Relaxed structures: Zr4Pt2NiPd

The Ni and Pd atoms of Zr4Pt2NiPd were arranged in different patterns on the sites that they share. All patterns used one cell of 24 atoms with 6 of these sites, and the atoms and the lattice relaxed.

Zr4Pt2NiPd (P1), relaxed in r2SCAN:
24
Lattice="4.3112 5.388 0.0025 -4.3125 0.0094 -6.3773 -4.3081 5.3772 6.3759" pbc="T T T"
Zr -2.156 2.662 -5.887
Ni -4.312 1.596 -4.499
Zr -4.312 4.154 -3.7
Zr -0.001 4.155 -3.699
Zr -2.156 1.568 -2.782
Zr -2.155 6.955 -2.781
Pd -6.466 4.329 -1.904
Pd -2.155 4.329 -1.903
Pd 2.156 4.33 -1.901
Pt -4.311 2.61 -1.295
Pt -0.001 2.611 -1.294
Pt -4.311 7.998 -1.294
Zr -4.31 5.401 -0.415
Zr 0.001 5.401 -0.413
Zr -2.154 2.652 0.489
Zr -2.154 8.04 0.491
Pt -6.465 5.333 1.35
Pt -2.155 5.333 1.351
Pt 2.156 5.334 1.353
Ni -4.309 6.974 1.878
Ni 0.001 6.974 1.88
Zr -4.31 4.144 2.676
Zr -2.153 6.945 3.595
Zr -4.308 5.391 5.961

Zr4Pt2NiPd (P1), relaxed in PBEsol:
24
Lattice="4.2945 5.3521 -0.0024 -4.2953 0.0147 -6.2874 -4.2906 5.335 6.2813" pbc="T T T"
Zr -2.147 2.659 -5.8
Ni -4.294 1.57 -4.433
Zr -4.294 4.124 -3.661
Zr -0.001 4.125 -3.66
Zr -2.147 1.549 -2.728
Zr -2.146 6.9 -2.731
Pd -6.44 4.292 -1.88
Pd -2.146 4.292 -1.879
Pd 2.147 4.293 -1.878
Pt -4.294 2.607 -1.283
Pt 0 2.608 -1.281
Pt -4.293 7.958 -1.286
Zr -4.292 5.376 -0.426
Zr 0.001 5.377 -0.425
Zr -2.145 2.643 0.486
Zr -2.144 7.995 0.482
Pt -6.439 5.306 1.324
Pt -2.146 5.306 1.325
Pt 2.148 5.307 1.327
Ni -4.292 6.906 1.849
Ni 0.002 6.906 1.851
Zr -4.292 4.108 2.625
Zr -2.144 6.885 3.555
Zr -4.29 5.36 5.86

Zr4Pt2NiPd (P1), P1 order with 67% unlike pairs, relaxed in PBEsol:
24
Lattice="4.3017 5.3503 0.0117 -4.2965 0.0023 -6.2809 -4.2926 5.3364 6.2934" pbc="T T T"
Zr -2.072 2.643 -5.82
Pd -4.284 1.583 -4.402
Zr -0.057 4.109 -3.596
Zr -4.299 4.193 -3.575
Zr -2.071 1.549 -2.684
Zr -2.138 6.754 -2.626
Ni -6.444 4.196 -1.883
Ni -2.148 4.226 -1.82
Pt -4.272 7.92 -1.352
Pt -4.298 2.618 -1.335
Pt -0.01 2.616 -1.25
Zr -4.349 5.303 -0.477
Zr -0.023 5.33 -0.476
Zr -2.16 2.666 0.43
Zr -2.203 8.011 0.449
Pt -2.179 5.286 1.243
Pt 2.155 5.265 1.265
Pt -6.407 5.246 1.364
Ni -4.292 6.894 1.848
Pd -0.009 6.936 1.892
Zr -4.223 4.208 2.685
Zr -2.219 6.772 3.602
Pd -2.135 9.601 4.402
Zr -4.21 5.292 5.823

Zr4Pt2NiPd (P1), P1 order with 56% unlike pairs, relaxed in r2SCAN:
24
Lattice="4.3112 5.3778 0.0077 -4.3171 0.0161 -6.3671 -4.3217 5.3751 6.3739" pbc="T T T"
Zr -2.075 2.672 -5.933
Pd -4.3 1.624 -4.481
Zr -4.248 4.222 -3.634
Zr 0.012 4.17 -3.608
Zr -2.089 1.484 -2.721
Zr -2.142 6.786 -2.672
Pd -6.483 4.288 -1.948
Ni -2.141 4.261 -1.876
Ni 2.146 4.273 -1.865
Pt -4.277 2.612 -1.35
Pt -4.366 7.969 -1.389
Pt -0.001 2.647 -1.271
Zr -4.285 5.342 -0.464
Zr 0.003 5.345 -0.476
Zr -2.176 2.692 0.439
Zr -2.245 8.036 0.445
Pt -6.461 5.31 1.272
Pt -2.202 5.291 1.336
Pt 2.169 5.281 1.297
Ni -4.328 6.955 1.88
Pd -0.018 6.988 1.923
Zr -4.412 4.258 2.728
Zr -2.268 6.935 3.62
Zr -4.364 5.332 5.884

Zr4Pt2NiPd (P1), P1 order with 56% unlike pairs, relaxed in PBEsol:
24
Lattice="4.2939 5.3441 0.0075 -4.298 0.0146 -6.2762 -4.3036 5.3405 6.2847" pbc="T T T"
Zr -2.066 2.666 -5.837
Pd -4.279 1.598 -4.415
Zr 0.011 4.132 -3.567
Zr -4.227 4.184 -3.598
Zr -2.078 1.463 -2.67
Zr -2.132 6.733 -2.622
Pd -6.453 4.245 -1.93
Ni -2.13 4.213 -1.844
Ni 2.135 4.235 -1.832
Pt -4.347 7.928 -1.373
Pt -4.258 2.605 -1.332
Pt 0.001 2.642 -1.243
Zr -4.27 5.318 -0.47
Zr 0 5.324 -0.475
Zr -2.168 2.685 0.45
Zr -2.229 7.993 0.445
Pt -6.435 5.286 1.254
Pt -2.191 5.271 1.32
Pt 2.16 5.262 1.274
Ni -4.31 6.899 1.843
Pd -0.018 6.933 1.903
Zr -4.393 4.224 2.675
Zr -2.259 6.883 3.583
Zr -4.339 5.303 5.794
